Relaxed structures: Pm-3m CsCl(110) on I4/mcm Ba3TiS5(001)

6 cells of CsCl(110) on 2 of Ba3TiS5(001), with [1-10] along [110]; the film is strained by +3.0% and −2.9% in the plane and −0.1% along its normal. The learned potential PET-MAD placed the film on the substrate, for up to three pairs of terminations. DFT then relaxed up to 6 Å on each side of the interface, with the rest of the substrate held and the rest of the film rigid, and the same atoms of each slab alone.

The interface (36 Ba, 42 Cl, 42 Cs, 60 S and 12 Ti atoms), relaxed in r2SCAN+rVV10:
192
Lattice="8.4275 8.4275 0 -8.4275 8.4275 0 0 0 56" pbc="T T F"
S 3.976 4.101 7.581
S 3.977 12.528 7.581
Ba -4.958 6.873 7.857
Ba 3.47 6.873 7.857
Ba 1.349 3.05 7.968
Ba 1.348 11.477 7.968
S -5.768 9.343 9.721
S 2.66 9.343 9.721
S 1.265 5.568 9.762
S 1.265 13.995 9.762
S -1.123 2.8 9.908
S -1.123 11.228 9.908
S -2.869 7.115 9.971
S 5.559 7.115 9.971
Ti 0.04 4.239 11.148
Ti 0.041 12.666 11.148
Ba -4.102 4.189 11.172
Ti -4.267 8.4 11.154
Ti 4.16 8.4 11.154
Ba -4.102 12.616 11.172
Ba -0.039 8.429 11.46
Ba 8.389 8.429 11.46
S 1.359 3.022 12.515
S -3.065 9.736 12.513
S 5.363 9.736 12.513
S 1.359 11.449 12.515
S -1.237 5.414 12.584
S -5.434 7.146 12.595
S 2.994 7.146 12.595
S -1.237 13.841 12.584
S 0 0 14.649
Ba -1.36 2.854 14.649
S -4.214 4.214 14.649
S 4.214 4.214 14.649
Ba 1.36 5.574 14.649
Ba -2.854 7.067 14.649
Ba 5.574 7.067 14.649
S 0 8.427 14.649
Ba -5.574 9.787 14.649
Ba 2.854 9.787 14.649
Ba -1.36 11.281 14.649
Ba 1.36 14.001 14.649
S 1.257 2.957 16.756
S -1.257 5.47 16.756
S -5.47 7.171 16.756
S 2.957 7.171 16.756
S -2.957 9.684 16.756
S 5.47 9.684 16.756
S 1.257 11.385 16.756
S -1.257 13.898 16.756
Ba 0 0 18.116
Ba -4.214 4.214 18.116
Ti 0 4.214 18.116
Ba 4.214 4.214 18.116
Ti -4.214 8.427 18.116
Ba 0 8.427 18.116
Ti 4.214 8.427 18.116
Ti 0 12.641 18.116
S -1.257 2.957 19.475
S 1.257 5.47 19.475
S -2.957 7.171 19.475
S 5.47 7.171 19.475
S -5.47 9.684 19.475
S 2.957 9.684 19.475
S -1.257 11.385 19.475
S 1.257 13.898 19.475
S 0 0 21.583
Ba 1.36 2.854 21.583
S -4.214 4.214 21.583
S 4.214 4.214 21.583
Ba -1.36 5.574 21.583
Ba -5.574 7.067 21.583
Ba 2.854 7.067 21.583
S 0 8.427 21.583
Ba -2.854 9.787 21.583
Ba 5.574 9.787 21.583
Ba 1.36 11.281 21.583
Ba -1.36 14.001 21.583
S -1.201 2.99 23.643
S -1.239 11.486 23.587
S 1.35 5.398 23.722
S 5.341 7.13 23.654
S -5.444 9.71 23.653
S 2.999 9.76 23.702
S -3.085 7.138 23.758
S 1.465 13.776 23.891
Ba -0.008 0.015 24.775
Ba -0.085 8.428 24.791
Ba -3.964 4.173 24.888
Ba -4.095 12.69 25.018
Ti 0.057 4.181 25.102
Ti 4.16 8.414 25.072
Ti -4.273 8.504 25.142
Ti -0.032 12.602 25.12
S -2.833 9.814 26.21
S 5.604 9.631 26.271
S -1.16 14.125 26.264
S -1.114 5.582 26.36
S 2.608 7.493 26.45
S 1.218 2.833 26.519
S -5.812 7.826 26.697
S 0.832 11.137 26.658
S -4.279 4.338 28.027
Ba 1.425 13.859 28.054
Ba 3.22 10.041 28.155
S 4.194 4.67 28.285
Ba 1.334 5.363 28.302
Ba -4.838 10.259 28.47
Cs -1.413 2.483 29.056
Cl 1.671 3.127 30.709
Cs -2.164 12.788 30.777
Cl -0.105 6.445 30.881
Cs -3.543 5.566 30.986
Cl 6.771 7.726 31.007
Cl -3.308 9.189 31.014
Cs 3.44 6.845 31.124
Cs 0.192 9.752 31.07
Cl 3.678 10.219 31.144
Cl 1.198 13.257 31.073
Cs -6.834 8.275 31.324
Cs 0.949 4.69 33.759
Cl -2.443 4.135 33.947
Cl 4.609 5.432 33.877
Cl -5.216 6.901 33.938
Cl 1.746 8.272 33.903
Cs 5.423 9.124 33.863
Cs -4.549 10.458 33.941
Cl -1.041 11.121 33.898
Cs 2.516 11.813 33.948
Cs -1.731 7.606 33.961
Cs -0.368 14.593 33.987
Cl 0.413 1.244 34.065
Cs -1.027 2.681 36.812
Cl 2.484 3.384 36.812
Cs -3.837 5.491 36.812
Cl -0.325 6.193 36.812
Cs 3.186 6.895 36.812
Cl 6.698 7.597 36.812
Cs -6.646 8.3 36.812
Cl -3.134 9.002 36.812
Cs 0.377 9.704 36.812
Cl 3.889 10.407 36.812
Cs -2.432 12.514 36.812
Cl 1.08 13.216 36.812
Cl 0.377 1.277 39.702
Cl -2.432 4.086 39.702
Cs 1.08 4.788 39.702
Cl 4.591 5.491 39.702
Cl -5.241 6.895 39.702
Cs -1.73 7.597 39.702
Cl 1.782 8.3 39.702
Cs 5.293 9.002 39.702
Cs -4.539 10.407 39.702
Cl -1.027 11.109 39.702
Cs 2.484 11.811 39.702
Cs -0.325 14.62 39.702
Cs -1.027 2.681 42.592
Cl 2.484 3.384 42.592
Cs -3.837 5.491 42.592
Cl -0.325 6.193 42.592
Cs 3.186 6.895 42.592
Cl 6.698 7.597 42.592
Cs -6.646 8.3 42.592
Cl -3.134 9.002 42.592
Cs 0.377 9.704 42.592
Cl 3.889 10.407 42.592
Cs -2.432 12.514 42.592
Cl 1.08 13.216 42.592
Cl 0.381 1.273 45.522
Cl -2.428 4.082 45.522
Cs 1.071 4.794 45.497
Cl 4.595 5.487 45.522
Cl -5.237 6.891 45.522
Cs -1.738 7.604 45.497
Cl 1.785 8.296 45.522
Cs 5.284 9.008 45.497
Cs -4.548 10.413 45.497
Cl -1.024 11.105 45.522
Cs 2.475 11.817 45.497
Cs -0.334 14.626 45.497
Cs -1.028 2.683 48.377
Cl 2.486 3.385 48.353
Cs -3.837 5.492 48.377
Cl -0.323 6.194 48.353
Cs 3.186 6.897 48.377
Cl 6.699 7.598 48.353
Cs -6.646 8.301 48.377
Cl -3.133 9.003 48.353
Cs 0.376 9.706 48.377
Cl 3.89 10.408 48.353
Cs -2.433 12.515 48.377
Cl 1.081 13.217 48.353

The strained slab of Pm-3m CsCl(110) alone (42 Cl and 42 Cs atoms), relaxed in r2SCAN+rVV10:
84
Lattice="8.4275 8.4275 0 -8.4275 8.4275 0 0 0 30.72" pbc="T T F"
Cs -1.029 2.672 6.682
Cl 2.473 3.37 6.708
Cs -3.83 5.487 6.679
Cl -0.333 6.185 6.699
Cs 3.186 6.883 6.689
Cl 6.686 7.595 6.709
Cs -6.645 8.292 6.694
Cl -3.143 8.992 6.701
Cs 0.386 9.702 6.678
Cl 3.877 10.4 6.703
Cs -2.431 12.509 6.687
Cl 1.068 13.213 6.708
Cl 0.372 1.27 9.544
Cl -2.429 4.084 9.538
Cl 4.588 5.483 9.543
Cl -5.238 6.889 9.543
Cs -1.729 7.599 9.546
Cl 1.785 8.298 9.543
Cl -1.029 11.102 9.542
Cs 1.062 4.781 9.562
Cs 5.288 9 9.561
Cs -4.534 10.405 9.559
Cs 2.484 11.812 9.554
Cs -0.334 14.616 9.561
Cs -1.031 2.679 12.477
Cl 2.48 3.381 12.477
Cs -3.84 5.488 12.477
Cl -0.329 6.191 12.477
Cs 3.182 6.893 12.477
Cl 6.694 7.595 12.477
Cs -6.65 8.297 12.477
Cl -3.138 9 12.477
Cs 0.373 9.702 12.477
Cl 3.885 10.404 12.477
Cs -2.436 12.511 12.477
Cl 1.076 13.213 12.477
Cl 0.373 1.275 15.367
Cl -2.436 4.084 15.367
Cs 1.076 4.786 15.367
Cl 4.587 5.488 15.367
Cl -5.245 6.893 15.367
Cs -1.734 7.595 15.367
Cl 1.778 8.297 15.367
Cs 5.289 9 15.367
Cs -4.543 10.404 15.367
Cl -1.031 11.107 15.367
Cs 2.48 11.809 15.367
Cs -0.329 14.618 15.367
Cs -1.031 2.679 18.257
Cl 2.48 3.381 18.257
Cs -3.84 5.488 18.257
Cl -0.329 6.191 18.257
Cs 3.182 6.893 18.257
Cl 6.694 7.595 18.257
Cs -6.65 8.297 18.257
Cl -3.138 9 18.257
Cs 0.373 9.702 18.257
Cl 3.885 10.404 18.257
Cs -2.436 12.511 18.257
Cl 1.076 13.213 18.257
Cl 0.377 1.271 21.187
Cl -2.432 4.08 21.187
Cs 1.067 4.792 21.163
Cl 4.591 5.485 21.187
Cl -5.241 6.889 21.187
Cs -1.742 7.601 21.163
Cl 1.782 8.294 21.187
Cs 5.28 9.006 21.163
Cs -4.552 10.411 21.163
Cl -1.028 11.103 21.187
Cs 2.471 11.815 21.163
Cs -0.338 14.624 21.163
Cs -1.032 2.681 24.042
Cl 2.482 3.382 24.019
Cs -3.841 5.49 24.042
Cl -0.327 6.192 24.019
Cs 3.182 6.895 24.042
Cl 6.696 7.596 24.019
Cs -6.65 8.299 24.042
Cl -3.137 9.001 24.019
Cs 0.373 9.704 24.042
Cl 3.886 10.405 24.019
Cs -2.437 12.513 24.042
Cl 1.077 13.215 24.019
